Relaxed structures: P63/mmc Tb(0001) on P63mc GaN(0001)A

3 cells of Tb(0001) on 4 of GaN(0001)A, with [01-10] along [11-20]; the film is strained by +1.1% and +1.1% in the plane and −0.8% along its normal. The learned potential PET-MAD placed the film on the substrate, for up to three pairs of terminations. DFT then relaxed up to 6 Å on each side of the interface, with the rest of the substrate held and the rest of the film rigid, and the same atoms of each slab alone.

The interface (Ga36N36Tb15), relaxed in r2SCAN+rVV10:
87
Lattice="6.3647 0 0 -3.1824 5.512 0 0 0 50.4" pbc="T T F"
N 1.593 0.886 7.514
N -0.026 3.689 7.515
N 3.21 3.69 7.514
Ga 0.217 1.96 8.121
Ga 2.969 1.961 8.12
Ga 1.592 4.343 8.12
Ga -1.589 4.594 8.058
N -0.011 1.831 10.054
N 3.195 1.831 10.053
N -1.59 4.594 10.077
N 1.592 4.606 10.053
Ga 1.593 0.893 10.688
Ga 4.774 0.918 10.687
Ga -0.022 3.688 10.688
Ga 3.207 3.688 10.688
N 1.591 0.919 12.637
N 4.774 0.919 12.637
N 0 3.675 12.637
N 3.182 3.675 12.637
Ga 0 1.837 13.276
Ga 3.182 1.837 13.276
Ga -1.591 4.593 13.276
Ga 1.591 4.593 13.276
N 0 1.837 15.228
N 3.182 1.837 15.228
N -1.591 4.593 15.228
N 1.591 4.593 15.228
Ga 1.591 0.919 15.867
Ga 4.774 0.919 15.867
Ga 0 3.675 15.867
Ga 3.182 3.675 15.867
N 1.591 0.919 17.819
N 4.774 0.919 17.819
N 0 3.675 17.819
N 3.182 3.675 17.819
Ga 0 1.837 18.458
Ga 3.182 1.837 18.458
Ga -1.591 4.593 18.458
Ga 1.591 4.593 18.458
N 0 1.837 20.411
N 3.182 1.837 20.411
N -1.591 4.593 20.411
N 1.591 4.593 20.411
Ga 1.591 0.919 21.05
Ga 4.774 0.919 21.05
Ga 0 3.675 21.05
Ga 3.182 3.675 21.05
N 1.591 0.919 23.002
N 4.774 0.919 23.002
N 0 3.675 23.002
N 3.182 3.675 23.002
Ga 0 1.837 23.641
Ga 3.182 1.837 23.641
Ga -1.591 4.593 23.641
Ga 1.591 4.593 23.641
N -0.027 1.833 25.6
N 3.19 1.83 25.593
N -1.571 4.623 25.59
N 1.615 4.574 25.597
Ga 1.583 0.955 26.232
Ga 0.006 3.677 26.211
Ga 3.23 3.666 26.216
Ga 4.757 0.888 26.251
N 4.736 0.829 28.227
N 1.557 1.033 28.19
N 0.017 3.678 28.154
N 3.328 3.654 28.157
Ga -0.109 1.86 28.813
Ga 1.693 4.429 28.821
Ga -1.501 4.733 28.831
Ga 3.199 1.852 28.964
N -0.507 1.941 30.805
Tb 4.515 0.242 31.344
Tb 1.494 1.872 31.538
Tb -1.869 3.571 31.475
Tb 2.503 0.015 34.441
Tb -0.721 1.875 34.422
Tb 2.49 3.758 34.458
Tb 4.608 0.042 37.21
Tb 1.426 1.879 37.21
Tb -1.756 3.716 37.21
Tb 2.484 0.035 40.049
Tb -0.698 1.872 40.049
Tb 2.484 3.71 40.049
Tb 4.608 0.028 42.761
Tb 1.425 1.866 42.761
Tb -1.757 3.703 42.761

The strained slab of P63/mmc Tb(0001) alone (Tb15), relaxed in r2SCAN+rVV10:
15
Lattice="6.3647 0 0 -3.1824 5.512 0 0 0 25.6" pbc="T T F"
Tb 4.679 0.038 7.247
Tb 1.493 1.873 7.247
Tb -1.685 3.706 7.247
Tb 2.559 0.04 9.964
Tb -0.624 1.877 9.966
Tb 2.558 3.714 9.965
Tb 4.684 0.046 12.803
Tb 1.502 1.884 12.803
Tb -1.681 3.721 12.803
Tb 2.56 0.04 15.641
Tb -0.623 1.877 15.641
Tb 2.56 3.714 15.641
Tb 4.683 0.033 18.353
Tb 1.501 1.871 18.353
Tb -1.682 3.708 18.353

The interface (Ga36N36Tb15), relaxed in r2SCAN+rVV10:
87
Lattice="6.3647 0 0 -3.1824 5.512 0 0 0 50.4" pbc="T T F"
Ga 3.207 3.675 6.836
N 3.183 3.672 8.768
N 1.587 0.918 8.915
N 4.774 0.918 8.914
N -0.002 3.671 8.916
Ga -0.001 1.836 9.309
Ga 3.182 1.805 9.36
Ga -1.565 4.608 9.361
Ga 1.565 4.607 9.358
N 0.001 1.837 11.373
N 3.183 1.847 11.369
N -1.599 4.588 11.369
N 1.6 4.588 11.368
Ga 1.589 0.92 11.941
Ga 4.778 0.92 11.941
Ga 0.001 3.671 11.941
Ga 3.183 3.675 11.965
N 1.591 0.919 13.925
N 4.774 0.919 13.925
N 0 3.675 13.925
N 3.182 3.675 13.925
Ga 0 1.837 14.564
Ga 3.182 1.837 14.564
Ga -1.591 4.593 14.564
Ga 1.591 4.593 14.564
N 0 1.837 16.516
N 3.182 1.837 16.516
N -1.591 4.593 16.516
N 1.591 4.593 16.516
Ga 1.591 0.919 17.155
Ga 4.774 0.919 17.155
Ga 0 3.675 17.155
Ga 3.182 3.675 17.155
N 1.591 0.919 19.107
N 4.774 0.919 19.107
N 0 3.675 19.107
N 3.182 3.675 19.107
Ga 0 1.837 19.746
Ga 3.182 1.837 19.746
Ga -1.591 4.593 19.746
Ga 1.591 4.593 19.746
N 0 1.837 21.699
N 3.182 1.837 21.699
N -1.591 4.593 21.699
N 1.591 4.593 21.699
Ga 1.591 0.919 22.338
Ga 4.774 0.919 22.338
Ga 0 3.675 22.338
Ga 3.182 3.675 22.338
N 1.591 0.919 24.29
N 4.774 0.919 24.29
N 0 3.675 24.29
N 3.182 3.675 24.29
Ga 0 1.837 24.929
Ga 3.182 1.837 24.929
Ga -1.591 4.593 24.929
Ga 1.591 4.593 24.929
N 0.003 1.837 26.885
N 3.18 1.836 26.885
N -1.592 4.596 26.885
N 1.591 4.593 26.88
Ga 1.591 0.919 27.508
Ga 4.774 0.916 27.515
Ga 0.002 3.677 27.515
Ga 3.179 3.676 27.515
N 4.776 0.939 29.446
N -0.019 3.667 29.447
N 3.198 3.663 29.446
N 1.592 0.919 29.492
Ga 3.202 1.847 30.125
Ga -0.017 1.85 30.123
Ga -1.594 4.573 30.125
Tb 1.591 4.594 30.698
Tb 1.592 0.92 32.458
Tb -1.588 2.756 32.551
Tb 5.774 0.826 35.152
Tb 2.61 2.824 35.163
Tb -0.442 4.572 35.162
Tb 1.582 0.893 37.907
Tb 4.764 2.731 37.907
Tb 1.582 4.568 37.907
Tb 5.822 0.887 40.746
Tb 2.64 2.724 40.746
Tb -0.542 4.561 40.746
Tb 1.581 0.88 43.458
Tb 4.763 2.718 43.458
Tb 1.581 4.555 43.458
